Relaxed structures: P-3m1 Ti2O(10-10) on P4/nmm PbBrF(001)

6 cells of Ti2O(10-10) on 5 of PbBrF(001), with [1-210] along [110]; the film is strained by +2.2% and +0.1% in the plane and −0.6% along its normal. The learned potential PET-MAD placed the film on the substrate, for up to three pairs of terminations. DFT then relaxed up to 6 Å on each side of the interface, with the rest of the substrate held and the rest of the film rigid, and the same atoms of each slab alone.

The interface (30 Br, 30 F, 30 O, 30 Pb and 60 Ti atoms), relaxed in r2SCAN+rVV10:
180
Lattice="4.1742 4.1742 0 -12.5228 8.3485 0 0 0 48" pbc="T T F"
Br -6.257 4.18 6.612
Br -2.083 4.18 6.612
Br 2.091 4.18 6.612
Br -10.431 8.354 6.612
Br -6.257 8.354 6.612
Pb -0.005 2.081 7.888
Pb -8.353 6.255 7.888
Pb -4.179 6.255 7.888
Pb -0.005 6.255 7.888
Pb -8.353 10.43 7.888
F -2.082 2.089 9.35
F -6.257 6.263 9.35
F -2.082 6.263 9.35
F -10.431 10.438 9.35
F -6.256 10.438 9.35
F 0.002 0.003 9.352
F -4.172 4.177 9.352
F 0.002 4.177 9.352
F -8.346 8.352 9.352
F -4.172 8.352 9.352
Pb -6.261 4.176 10.809
Pb -2.087 4.176 10.809
Pb 2.087 4.176 10.809
Pb -10.436 8.35 10.809
Pb -6.261 8.35 10.809
Br 0 2.087 12.02
Br -8.349 6.261 12.02
Br -4.174 6.261 12.02
Br 0 6.261 12.02
Br -8.349 10.436 12.02
Br -6.261 4.174 14.281
Br -2.087 4.174 14.281
Br 2.087 4.174 14.281
Br -10.436 8.348 14.281
Br -6.261 8.348 14.281
Pb 0 2.087 15.473
Pb -8.349 6.261 15.473
Pb -4.174 6.261 15.473
Pb 0 6.261 15.473
Pb -8.349 10.436 15.473
F 0 0 16.925
F -2.087 2.087 16.925
F 2.087 2.087 16.925
F -4.174 4.174 16.925
F 0 4.174 16.925
F -6.261 6.261 16.925
F -2.087 6.261 16.925
F -8.349 8.348 16.925
F -4.174 8.348 16.925
F -6.261 10.436 16.925
Pb -6.261 4.174 18.378
Pb -2.087 4.174 18.378
Pb 2.087 4.174 18.378
Pb -10.436 8.348 18.378
Pb -6.261 8.348 18.378
Br 0 2.087 19.57
Br -8.349 6.261 19.57
Br -4.174 6.261 19.57
Br 0 6.261 19.57
Br -8.349 10.436 19.57
Br -6.261 4.174 21.83
Br -2.087 4.174 21.83
Br 2.087 4.174 21.83
Br -10.436 8.348 21.83
Br -6.261 8.348 21.83
Pb -8.348 10.434 22.695
Pb -0.187 2.274 22.971
Pb -8.169 6.082 22.953
Pb -4.025 6.112 23.398
Pb -0.156 6.416 23.412
F -8.42 8.399 24.504
F -10.386 10.37 24.538
F -6.311 10.507 24.504
F -8.281 12.474 24.538
F -1.986 1.913 24.6
F 0.176 4.073 24.6
F -4.173 4.175 24.575
F -2.088 6.26 24.576
F -6.364 6.44 24.569
F -4.354 8.451 24.568
Pb 2.142 4.121 25.702
Pb -10.429 8.343 25.68
Pb -6.315 8.402 25.672
Pb -2.706 4.8 27.539
Br -4.936 7.026 28.032
Pb -1.628 7.893 27.995
Br -8.284 10.374 28.001
Br 0.416 1.675 28.093
Br -8.725 6.641 28.185
Br 0.894 5.37 28.297
Ti -3.156 3.212 29.904
Ti -1.121 5.245 29.906
Ti -6.667 6.664 29.889
Ti -4.576 8.757 29.889
Ti -10.141 10.166 29.875
Ti -8.078 12.232 29.874
Ti -3.924 6.014 30.509
Ti -7.454 9.543 30.627
Ti -0.455 2.544 30.696
Ti 1.635 4.628 30.657
Ti -9.547 7.462 30.695
Ti -1.888 8.152 30.768
O -0.62 0.615 31.524
O 1.474 2.71 31.523
O -4.105 4.12 31.513
O -2.032 6.195 31.514
O -7.589 7.596 31.497
O -5.507 9.678 31.498
Ti -2.124 4.214 32.344
Ti -0.029 6.294 32.325
Ti -5.608 7.698 32.309
Ti -11.171 9.088 32.348
Ti -9.072 11.162 32.329
Ti -7.718 5.634 32.358
Ti -1.555 1.558 33.195
Ti 0.528 3.642 33.195
Ti -5.038 5.051 33.184
Ti -2.963 7.124 33.184
Ti -8.51 8.511 33.191
Ti -6.424 10.597 33.191
O 0.426 1.665 34.041
O 2.514 3.75 34.036
O -3.062 5.151 34.026
O -8.624 6.54 34.045
O -0.969 7.234 34.033
O -6.532 8.622 34.033
Ti -3.156 3.163 34.868
Ti -1.067 5.252 34.868
Ti -6.629 6.647 34.869
Ti -4.551 8.724 34.869
Ti -10.108 10.12 34.871
Ti -8.024 12.204 34.87
Ti -0.53 2.607 35.712
Ti 1.557 4.694 35.712
Ti -4.009 6.085 35.712
Ti -9.574 7.477 35.712
Ti -1.922 8.172 35.712
Ti -7.487 9.564 35.712
O -0.627 0.647 36.56
O 1.46 2.734 36.56
O -4.106 4.125 36.56
O -2.018 6.212 36.56
O -7.584 7.604 36.56
O -5.497 9.691 36.56
Ti -2.127 4.244 37.401
Ti -7.693 5.636 37.401
Ti -0.04 6.331 37.401
Ti -5.606 7.723 37.401
Ti -11.172 9.114 37.401
Ti -9.085 11.201 37.401
Ti -1.57 1.583 38.207
Ti 0.517 3.67 38.207
Ti -5.049 5.061 38.207
Ti -2.962 7.148 38.207
Ti -8.527 8.54 38.207
Ti -6.44 10.627 38.207
O 0.43 1.683 39.065
O 2.517 3.77 39.065
O -3.049 5.162 39.065
O -8.615 6.553 39.065
O -0.962 7.249 39.065
O -6.528 8.64 39.065
Ti -3.133 3.172 40.017
Ti -1.045 5.259 40.017
Ti -6.611 6.65 40.017
Ti -4.524 8.737 40.017
Ti -10.09 10.129 40.017
Ti -8.003 12.216 40.017
Ti -0.387 2.503 40.725
Ti 1.7 4.59 40.725
Ti -3.866 5.982 40.725
Ti -9.431 7.373 40.725
Ti -1.779 8.069 40.725
Ti -7.344 9.46 40.725
O -0.685 0.714 41.378
O 1.403 2.801 41.378
O -4.163 4.193 41.378
O -2.076 6.28 41.378
O -7.642 7.671 41.378
O -5.554 9.758 41.378

The strained slab of P-3m1 Ti2O(10-10) alone (30 O and 60 Ti atoms), relaxed in r2SCAN+rVV10:
90
Lattice="4.1742 4.1742 0 -12.5228 8.3485 0 0 0 25.6" pbc="T T F"
Ti -3.229 3.231 7.005
Ti -1.142 5.318 7.005
Ti -6.707 6.71 7.005
Ti -4.62 8.797 7.005
Ti -10.186 10.188 7.005
Ti -8.099 12.275 7.005
Ti -0.523 2.612 7.83
Ti 1.565 4.699 7.83
Ti -4.001 6.091 7.83
Ti -9.567 7.482 7.83
Ti -1.914 8.178 7.83
Ti -7.48 9.569 7.83
O -0.633 0.636 8.644
O 1.454 2.723 8.644
O -4.112 4.114 8.644
O -2.025 6.201 8.644
O -7.59 7.593 8.644
O -5.503 9.68 8.644
Ti -2.128 4.219 9.481
Ti -7.694 5.61 9.481
Ti -0.041 6.306 9.481
Ti -5.607 7.697 9.481
Ti -11.172 9.089 9.481
Ti -9.085 11.176 9.481
Ti -1.558 1.558 10.353
Ti 0.529 3.645 10.353
Ti -5.036 5.036 10.353
Ti -2.949 7.123 10.353
Ti -8.515 8.515 10.353
Ti -6.428 10.602 10.353
O 0.423 1.667 11.176
O 2.511 3.754 11.176
O -3.055 5.145 11.176
O -8.621 6.537 11.176
O -0.968 7.232 11.176
O -6.534 8.624 11.176
Ti -3.157 3.166 12.015
Ti -1.07 5.253 12.015
Ti -6.636 6.645 12.015
Ti -4.549 8.732 12.015
Ti -10.114 10.123 12.015
Ti -8.027 12.21 12.015
Ti -0.53 2.607 12.863
Ti 1.557 4.694 12.863
Ti -4.009 6.086 12.863
Ti -9.575 7.477 12.863
Ti -1.922 8.173 12.863
Ti -7.487 9.564 12.863
O -0.627 0.647 13.71
O 1.46 2.734 13.71
O -4.106 4.126 13.71
O -2.019 6.213 13.71
O -7.584 7.604 13.71
O -5.497 9.691 13.71
Ti -2.128 4.245 14.552
Ti -7.693 5.636 14.552
Ti -0.041 6.332 14.552
Ti -5.606 7.723 14.552
Ti -11.172 9.115 14.552
Ti -9.085 11.202 14.552
Ti -1.57 1.583 15.357
Ti 0.517 3.67 15.357
Ti -5.049 5.062 15.357
Ti -2.962 7.149 15.357
Ti -8.527 8.54 15.357
Ti -6.44 10.627 15.357
O 0.429 1.683 16.215
O 2.516 3.771 16.215
O -3.049 5.162 16.215
O -8.615 6.554 16.215
O -0.962 7.249 16.215
O -6.528 8.641 16.215
Ti -3.133 3.172 17.167
Ti -1.046 5.259 17.167
Ti -6.611 6.651 17.167
Ti -4.524 8.738 17.167
Ti -10.09 10.129 17.167
Ti -8.003 12.216 17.167
Ti -0.387 2.504 17.876
Ti 1.7 4.591 17.876
Ti -3.866 5.982 17.876
Ti -9.431 7.374 17.876
Ti -1.779 8.069 17.876
Ti -7.344 9.461 17.876
O -0.685 0.715 18.528
O 1.403 2.802 18.528
O -4.163 4.193 18.528
O -2.076 6.28 18.528
O -7.642 7.672 18.528
O -5.555 9.759 18.528

The interface (30 Br, 30 F, 30 O, 30 Pb and 60 Ti atoms), relaxed in r2SCAN+rVV10:
180
Lattice="4.1742 4.1742 0 -12.5228 8.3485 0 0 0 48" pbc="T T F"
Br -6.257 4.18 6.803
Br -2.083 4.18 6.803
Br 2.091 4.18 6.803
Br -10.431 8.354 6.803
Br -6.257 8.354 6.803
Pb -0.005 2.081 8.079
Pb -8.353 6.255 8.079
Pb -4.179 6.255 8.079
Pb -0.005 6.255 8.079
Pb -8.353 10.43 8.079
F 0.002 0.003 9.543
F -2.082 2.089 9.54
F -4.172 4.177 9.543
F 0.002 4.177 9.543
F -6.257 6.263 9.54
F -2.082 6.263 9.54
F -8.346 8.352 9.543
F -4.172 8.352 9.543
F -10.431 10.438 9.54
F -6.256 10.438 9.54
Pb -6.261 4.176 11
Pb -2.087 4.176 11
Pb 2.087 4.176 11
Pb -10.436 8.35 11
Pb -6.261 8.35 11
Br 0 2.087 12.211
Br -8.349 6.261 12.211
Br -4.174 6.261 12.211
Br 0 6.261 12.211
Br -8.349 10.436 12.211
Br -6.261 4.174 14.471
Br -2.087 4.174 14.471
Br 2.087 4.174 14.471
Br -10.436 8.348 14.471
Br -6.261 8.348 14.471
Pb 0 2.087 15.664
Pb -8.349 6.261 15.664
Pb -4.174 6.261 15.664
Pb 0 6.261 15.664
Pb -8.349 10.436 15.664
F 0 0 17.116
F -2.087 2.087 17.116
F 2.087 2.087 17.116
F -4.174 4.174 17.116
F 0 4.174 17.116
F -6.261 6.261 17.116
F -2.087 6.261 17.116
F -8.349 8.348 17.116
F -4.174 8.348 17.116
F -6.261 10.436 17.116
Pb -6.261 4.174 18.569
Pb -2.087 4.174 18.569
Pb 2.087 4.174 18.569
Pb -10.436 8.348 18.569
Pb -6.261 8.348 18.569
Br 0 2.087 19.761
Br -8.349 6.261 19.761
Br -4.174 6.261 19.761
Br 0 6.261 19.761
Br -8.349 10.436 19.761
Br -6.261 4.174 22.021
Br -2.087 4.174 22.021
Br 2.087 4.174 22.021
Br -10.436 8.348 22.021
Br -6.261 8.348 22.021
Pb -0.007 2.094 23.223
Pb -8.353 6.266 23.25
Pb -4.174 6.262 23.217
Pb -0.018 6.28 23.203
Pb -8.347 10.433 23.159
F -2.13 2.134 24.639
F -0.046 4.218 24.637
F -8.395 8.394 24.64
F -10.407 10.423 24.64
F -6.308 10.483 24.64
F -8.335 12.494 24.64
F -4.186 4.186 24.706
F -6.224 6.247 24.654
F -2.098 6.274 24.706
F -4.16 8.311 24.655
Pb 2.116 4.145 26.112
Pb -2.068 4.157 26.07
Pb -6.25 8.338 26.099
Pb -10.448 8.361 26.06
Pb -6.267 4.181 26.159
Br -0.05 2.137 27.108
Br -8.322 6.236 27.081
Br 0.115 6.149 27.363
Br -4.377 6.464 27.486
Br -8.402 10.491 27.513
O -0.416 0.443 29.719
O 1.647 2.506 29.719
O -3.885 3.96 29.722
O -1.871 5.975 29.722
O -7.37 7.414 29.723
O -5.325 9.459 29.723
Ti -0.07 6.335 30.279
Ti -9.076 11.166 30.32
Ti -7.739 5.655 30.356
Ti -5.592 7.682 30.412
Ti -11.199 9.115 30.427
Ti -2.145 4.235 30.461
Ti -1.467 1.452 31.081
Ti 0.636 3.556 31.081
Ti -4.945 4.935 31.094
Ti -2.847 7.033 31.094
Ti -8.408 8.422 31.092
Ti -6.334 10.496 31.092
O 2.619 3.645 32.041
O -0.861 7.126 32.04
O 0.518 1.572 32.072
O -2.963 5.053 32.087
O -8.52 6.436 32.057
O -6.432 8.522 32.067
Ti -3.049 3.025 32.909
Ti -0.932 5.142 32.909
Ti -6.518 6.515 32.912
Ti -4.422 8.612 32.912
Ti -9.983 10.006 32.909
Ti -7.913 12.076 32.909
Ti -0.399 2.482 33.711
Ti 1.703 4.555 33.712
Ti -3.874 5.957 33.72
Ti -9.44 7.349 33.713
Ti -1.78 8.038 33.714
Ti -7.346 9.429 33.719
O -0.501 0.511 34.565
O 1.58 2.592 34.566
O -3.981 3.987 34.567
O -1.895 6.072 34.567
O -7.463 7.463 34.567
O -5.372 9.555 34.567
Ti -1.989 4.103 35.42
Ti -7.555 5.494 35.42
Ti 0.098 6.19 35.42
Ti -5.468 7.581 35.42
Ti -11.034 8.973 35.42
Ti -8.946 11.06 35.42
Ti -1.442 1.419 36.265
Ti 0.645 3.506 36.265
Ti -4.921 4.898 36.265
Ti -2.834 6.985 36.265
Ti -8.4 8.376 36.265
Ti -6.312 10.463 36.265
O 0.55 1.542 37.105
O 2.637 3.629 37.105
O -2.929 5.021 37.105
O -8.495 6.412 37.105
O -0.842 7.108 37.105
O -6.408 8.499 37.105
Ti -3.047 3.063 37.938
Ti -0.959 5.15 37.938
Ti -6.525 6.542 37.938
Ti -4.438 8.629 37.938
Ti -10.004 10.02 37.938
Ti -7.917 12.107 37.938
Ti -0.392 2.476 38.77
Ti 1.695 4.563 38.77
Ti -3.871 5.955 38.77
Ti -9.437 7.346 38.77
Ti -1.784 8.042 38.77
Ti -7.349 9.433 38.77
O -0.513 0.519 39.618
O 1.575 2.606 39.618
O -3.991 3.997 39.618
O -1.904 6.085 39.618
O -7.47 7.476 39.618
O -5.383 9.563 39.618
Ti -2.013 4.115 40.453
Ti -7.579 5.506 40.453
Ti 0.074 6.202 40.453
Ti -5.492 7.593 40.453
Ti -11.057 8.985 40.453
Ti -8.97 11.072 40.453
Ti -1.42 1.425 41.224
Ti 0.667 3.512 41.224
Ti -4.898 4.903 41.224
Ti -2.811 6.99 41.224
Ti -8.377 8.382 41.224
Ti -6.29 10.469 41.224

The strained slab of P-3m1 Ti2O(10-10) alone (30 O and 60 Ti atoms), relaxed in r2SCAN+rVV10:
90
Lattice="4.1742 4.1742 0 -12.5228 8.3485 0 0 0 25.6" pbc="T T F"
O -0.44 0.441 7.012
O 1.647 2.528 7.012
O -3.919 3.919 7.012
O -1.832 6.006 7.012
O -7.398 7.398 7.012
O -5.31 9.485 7.012
Ti -2.17 4.257 7.695
Ti -7.735 5.648 7.695
Ti -0.082 6.344 7.695
Ti -5.648 7.735 7.695
Ti -11.214 9.127 7.695
Ti -9.127 11.214 7.695
Ti -1.474 1.473 8.391
Ti 0.613 3.56 8.391
Ti -4.953 4.951 8.391
Ti -2.866 7.038 8.391
Ti -8.431 8.43 8.391
Ti -6.344 10.517 8.391
O 0.502 1.585 9.37
O 2.59 3.672 9.37
O -2.976 5.064 9.37
O -8.542 6.455 9.37
O -0.889 7.151 9.37
O -6.455 8.542 9.37
Ti -3.055 3.058 10.223
Ti -0.968 5.145 10.223
Ti -6.533 6.536 10.223
Ti -4.446 8.624 10.223
Ti -10.012 10.015 10.223
Ti -7.925 12.102 10.223
Ti -0.412 2.492 11.023
Ti 1.675 4.58 11.023
Ti -3.891 5.971 11.023
Ti -9.456 7.362 11.023
Ti -1.803 8.058 11.023
Ti -7.369 9.45 11.023
O -0.525 0.527 11.877
O 1.562 2.614 11.877
O -4.004 4.005 11.877
O -1.917 6.092 11.877
O -7.482 7.484 11.877
O -5.395 9.571 11.877
Ti -2.011 4.121 12.729
Ti -7.577 5.513 12.729
Ti 0.076 6.208 12.729
Ti -5.489 7.6 12.729
Ti -11.055 8.991 12.729
Ti -8.968 11.078 12.729
Ti -1.464 1.438 13.574
Ti 0.623 3.525 13.574
Ti -4.942 4.916 13.574
Ti -2.855 7.003 13.574
Ti -8.421 8.395 13.574
Ti -6.334 10.482 13.574
O 0.528 1.561 14.414
O 2.615 3.648 14.414
O -2.951 5.039 14.414
O -8.516 6.431 14.414
O -0.863 7.127 14.414
O -6.429 8.518 14.414
Ti -3.068 3.082 15.247
Ti -0.981 5.169 15.247
Ti -6.547 6.56 15.247
Ti -4.46 8.648 15.247
Ti -10.025 10.039 15.247
Ti -7.938 12.126 15.247
Ti -0.414 2.495 16.079
Ti 1.673 4.582 16.079
Ti -3.893 5.973 16.079
Ti -9.458 7.365 16.079
Ti -1.805 8.06 16.079
Ti -7.371 9.452 16.079
O -0.534 0.538 16.927
O 1.553 2.625 16.927
O -4.013 4.016 16.927
O -1.925 6.103 16.927
O -7.491 7.495 16.927
O -5.404 9.582 16.927
Ti -2.035 4.134 17.762
Ti -7.6 5.525 17.762
Ti 0.052 6.221 17.762
Ti -5.513 7.612 17.762
Ti -11.079 9.004 17.762
Ti -8.992 11.091 17.762
Ti -1.441 1.443 18.533
Ti 0.646 3.53 18.533
Ti -4.92 4.922 18.533
Ti -2.833 7.009 18.533
Ti -8.399 8.4 18.533
Ti -6.311 10.487 18.533
